Relaxed structures from a DFT study of the Frank partial of vacancy type in CdTe (F-43m)

They can include metastable forms and reference structures, such as a clean host or a free molecule. Learned potentials proposed many of the starting structures, and made any amorphous part.

A clean dipole's atoms and cell (154 Cd and 154 Te atoms), relaxed in r2SCAN:
308
Lattice="24.5689 -24.524 -2.3364 23.3529 24.524 2.1876 0 0 9.274" pbc="T T T"
Cd 35.306 -4.065 -0.34
Cd 32.993 -8.883 -0.188
Cd 22.655 -1.356 -0.175
Te 27.695 -13.746 -0.055
Cd 30.373 -12.82 -0.077
Te 30.403 -9.975 -0.102
Cd 25.075 -8.977 -0.068
Te 38.262 -8.55 -0.089
Cd 40.8 -7.044 -0.061
Te 25.116 -6.152 -0.108
Te 33.241 -6.067 -0.102
Cd 27.792 -5.278 -0.119
Cd 19.86 -5.025 -0.104
Cd 43.545 -3.215 -0.094
Te 27.84 -2.463 -0.138
Te 19.977 -2.211 -0.149
Cd 30.515 -1.602 -0.139
Te 43.793 -0.37 -0.121
Te 22.062 -21.131 0.007
Cd 24.794 -20.305 -0.008
Te 24.914 -17.459 -0.02
Cd 27.618 -16.591 -0.039
Cd 19.59 -16.213 0.004
Te 19.622 -13.369 -0.002
Cd 22.351 -12.64 -0.029
Cd 14.324 -11.916 0.032
Te 22.38 -9.809 -0.05
Cd 17.081 -8.479 -0.021
Cd 9.05 -7.5 0.04
Te 17.122 -5.659 -0.022
Te 40.811 -4.185 -0.022
Cd 3.825 -3.393 0.04
Te 4.057 -0.539 0.039
Te 14.316 -9.071 0.06
Te 9.122 -4.641 0.058
Cd 9.623 0.118 0.054
Cd 11.856 -3.862 0.227
Te 12.11 -1.043 0.615
Cd 34.666 -1.923 1.499
Te 15.845 -1.765 1.735
Te 18.698 1.509 1.967
Cd 31.726 -5.258 2.131
Cd 18.549 -1.343 2.143
Te 34.792 0.787 2.11
Cd 29.409 2.202 2.137
Cd 21.367 2.432 2.1
Te 13.888 3.987 2.111
Te 26.398 -9.966 2.241
Te 34.241 -9.692 2.229
Cd 29.073 -9.069 2.233
Cd 36.753 -8.553 2.215
Te 29.107 -6.249 2.196
Te 21.141 -5.99 2.231
Cd 23.835 -5.164 2.215
Te 36.734 -3.909 2.248
Te 31.912 -2.482 2.166
Te 23.888 -2.341 2.169
Cd 26.563 -1.473 2.177
Te 39.718 -0.152 2.155
Cd 45.181 0.545 2.203
Te 26.718 1.341 2.157
Te 37.39 4.179 2.184
Cd 40.136 4.726 2.211
Te 29.433 5.013 2.189
Te 21.494 5.254 2.179
Cd 15.966 5.863 2.221
Cd 24.183 6.139 2.18
Te 40.215 7.596 2.211
Te 32.172 8.5 2.216
Te 16.143 8.697 2.229
Te 24.156 8.97 2.204
Cd 34.926 9.166 2.212
Cd 26.87 9.813 2.204
Cd 18.757 9.871 2.208
Te 34.908 12.01 2.215
Te 26.886 12.646 2.213
Te 18.82 12.721 2.22
Cd 13.522 13.06 2.224
Cd 29.627 13.414 2.209
Cd 21.512 13.699 2.218
Te 29.66 16.261 2.223
Te 21.575 16.541 2.216
Cd 24.301 17.433 2.218
Te 24.436 20.273 2.22
Te 26.16 -21.247 2.314
Cd 20.699 -20.158 2.326
Te 28.961 -17.53 2.286
Te 20.857 -17.297 2.318
Cd 31.646 -16.608 2.264
Cd 23.576 -16.497 2.302
Te 23.655 -13.652 2.285
Te 31.711 -13.74 2.252
Cd 26.354 -12.802 2.266
Cd 34.272 -12.546 2.25
Cd 18.338 -12.331 2.32
Te 18.347 -9.493 2.313
Cd 21.083 -8.811 2.267
Cd 15.866 -4.504 2.282
Cd 39.489 -2.958 2.259
Te 5.708 3.222 2.326
Cd 8.444 4.106 2.301
Cd 32.195 5.66 2.251
Te 8.488 7.023 2.299
Cd 10.988 8.427 2.34
Te 11.186 11.317 2.284
Te 15.588 -12.978 2.353
Te 10.293 -8.605 2.353
Cd 13.061 -7.986 2.383
Te 13.101 -5.155 2.45
Te 5.144 -4.376 2.363
Cd 7.889 -3.527 2.371
Te 8.105 -0.652 2.387
Cd 5.443 0.365 2.374
Cd 37.433 1.43 3.167
Cd 15.052 -1.048 4.242
Cd 30.524 -1.537 4.434
Te 22.738 1.474 4.393
Cd 17.654 2.473 4.372
Cd 12.382 4.575 4.388
Cd 40.769 -7.068 4.498
Te 25.138 -6.154 4.526
Te 33.079 -6.046 4.526
Cd 27.817 -5.278 4.52
Cd 19.845 -5.013 4.548
Te 40.842 -4.2 4.478
Cd 43.576 -3.211 4.515
Te 27.869 -2.466 4.476
Te 19.911 -2.193 4.463
Cd 22.6 -1.344 4.479
Te 43.776 -0.366 4.521
Cd 41.077 0.633 4.543
Te 30.648 1.243 4.482
Cd 33.442 1.661 4.47
Cd 25.429 2.337 4.454
Te 41.336 3.541 4.531
Te 33.484 4.545 4.503
Te 25.447 5.161 4.505
Te 17.58 5.269 4.478
Cd 36.252 5.266 4.535
Cd 28.15 5.988 4.507
Cd 20.223 6.255 4.489
Te 36.177 8.111 4.53
Cd 38.945 8.69 4.523
Te 28.155 8.816 4.521
Te 20.159 9.067 4.53
Cd 14.698 9.41 4.537
Cd 30.901 9.543 4.526
Cd 22.862 9.957 4.52
Te 30.892 12.38 4.533
Te 22.869 12.786 4.534
Cd 33.643 13.074 4.531
Cd 17.453 13.59 4.543
Cd 25.59 13.645 4.531
Te 25.637 16.481 4.538
Cd 28.377 17.3 4.539
Cd 20.254 17.487 4.547
Te 20.358 20.329 4.541
Cd 23.094 21.233 4.541
Te 23.3 24.076 4.536
Te 22.065 -21.134 4.64
Cd 24.794 -20.303 4.633
Te 24.915 -17.456 4.623
Cd 27.621 -16.588 4.612
Cd 19.594 -16.22 4.635
Te 27.693 -13.744 4.589
Te 19.629 -13.377 4.631
Cd 30.373 -12.824 4.581
Cd 22.356 -12.643 4.602
Te 30.406 -9.979 4.567
Te 22.388 -9.812 4.577
Cd 25.081 -8.978 4.551
Cd 32.993 -8.866 4.639
Te 38.196 -8.493 4.574
Cd 17.062 -8.431 4.622
Te 17.09 -5.598 4.61
Cd 35.62 -4.919 4.554
Te 9.868 3.17 4.621
Cd 4.319 4.141 4.643
Te 12.449 7.574 4.614
Te 14.88 12.298 4.567
Te 17.559 16.459 4.557
Cd 14.325 -11.901 4.678
Te 14.306 -9.052 4.712
Cd 9.033 -7.533 4.67
Te 9.096 -4.679 4.685
Cd 3.823 -3.394 4.685
Te 4.044 -0.541 4.693
Cd 9.605 0.226 4.664
Cd 1.358 0.432 4.672
Te 14.931 1.792 4.677
Cd 11.864 -4.064 4.782
Te 12.104 -1.214 4.773
Cd 37.442 1.395 5.843
Te 18.974 1.509 6.647
Te 29.099 -6.258 6.845
Cd 23.845 -5.157 6.838
Te 31.777 -2.499 6.77
Te 23.918 -2.334 6.778
Te 15.862 -1.76 6.85
Cd 26.604 -1.468 6.797
Cd 18.67 -1.286 6.825
Cd 45.189 0.541 6.834
Te 34.754 0.823 6.846
Te 26.685 1.35 6.788
Cd 29.387 2.186 6.83
Cd 21.623 2.474 6.768
Cd 40.123 4.751 6.829
Te 29.435 5.002 6.819
Te 21.504 5.285 6.811
Cd 32.199 5.641 6.77
Cd 16.249 5.996 6.822
Cd 24.19 6.166 6.829
Te 40.212 7.61 6.838
Te 32.174 8.488 6.829
Te 24.158 8.99 6.843
Cd 34.924 9.175 6.844
Cd 26.874 9.818 6.838
Te 26.175 -21.24 6.949
Te 28.996 -17.517 6.924
Cd 31.689 -16.58 6.914
Cd 23.572 -16.494 6.939
Te 23.645 -13.651 6.925
Te 31.77 -13.705 6.89
Cd 26.342 -12.807 6.905
Cd 34.351 -12.509 6.879
Cd 18.346 -12.329 6.947
Te 26.358 -9.972 6.881
Te 34.539 -9.607 6.861
Te 18.358 -9.493 6.926
Cd 29.02 -9.076 6.867
Cd 21.098 -8.815 6.897
Cd 36.759 -7.756 6.935
Te 21.156 -5.992 6.853
Cd 31.729 -5.279 6.937
Te 37.099 -4.87 6.898
Cd 39.691 -3.149 6.85
Te 39.675 -0.299 6.872
Cd 8.461 4.138 6.94
Te 37.39 4.149 6.871
Te 8.476 7.039 6.916
Cd 10.975 8.432 6.87
Te 16.161 8.798 6.863
Cd 18.793 9.917 6.858
Te 11.197 11.322 6.88
Te 34.909 12.019 6.851
Te 26.88 12.649 6.851
Te 18.832 12.755 6.871
Cd 13.514 13.103 6.901
Cd 29.621 13.407 6.857
Cd 21.53 13.71 6.856
Te 29.643 16.251 6.86
Te 21.586 16.55 6.873
Cd 24.312 17.438 6.863
Te 24.432 20.277 6.867
Cd 20.72 -20.146 6.959
Te 20.854 -17.287 6.958
Te 15.598 -12.981 6.987
Te 10.288 -8.601 6.994
Cd 13.049 -7.96 7.041
Cd 15.827 -4.607 6.963
Te 5.161 -4.371 7
Cd 7.912 -3.531 7.003
Te 8.159 -0.651 6.995
Cd 5.481 0.366 7
Te 5.726 3.224 6.951
Te 13.733 4.51 7
Te 13.049 -5.108 7.148
Cd 13.052 -0.954 7.357
Te 14.739 1.903 7.45
Cd 34.264 -1.689 7.89
Cd 17.589 2.498 8.824
Cd 41.138 0.709 9.115
Te 30.7 1.207 9.121
Te 22.77 1.467 9.118
Cd 33.471 1.912 9.128
Cd 25.45 2.344 9.126
Te 41.352 3.587 9.146
Te 25.471 5.167 9.137
Cd 28.177 6.005 9.139
Cd 20.206 6.2 9.138
Te 33.419 4.714 9.153
Te 17.532 5.246 9.182
Cd 36.195 5.292 9.155
Te 12.348 7.737 9.236
Te 36.19 8.135 9.163
Cd 38.964 8.687 9.167
Te 28.161 8.828 9.157
Te 20.149 9.021 9.169
Cd 14.712 9.406 9.198
Cd 30.916 9.516 9.157
Cd 22.844 9.94 9.166
Te 14.908 12.289 9.191
Te 30.899 12.362 9.169
Te 22.862 12.772 9.176
Cd 33.645 13.076 9.172
Cd 17.458 13.642 9.188
Cd 25.582 13.637 9.172
Te 17.497 16.508 9.189
Te 25.644 16.475 9.179
Cd 28.383 17.304 9.182
Cd 20.212 17.491 9.18
Te 20.324 20.334 9.189
Cd 23.067 21.226 9.183
Te 23.3 24.068 9.178
Cd 1.369 0.438 9.303
Te 9.82 3.171 9.253
Cd 4.339 4.151 9.271
Cd 12.138 4.851 9.406
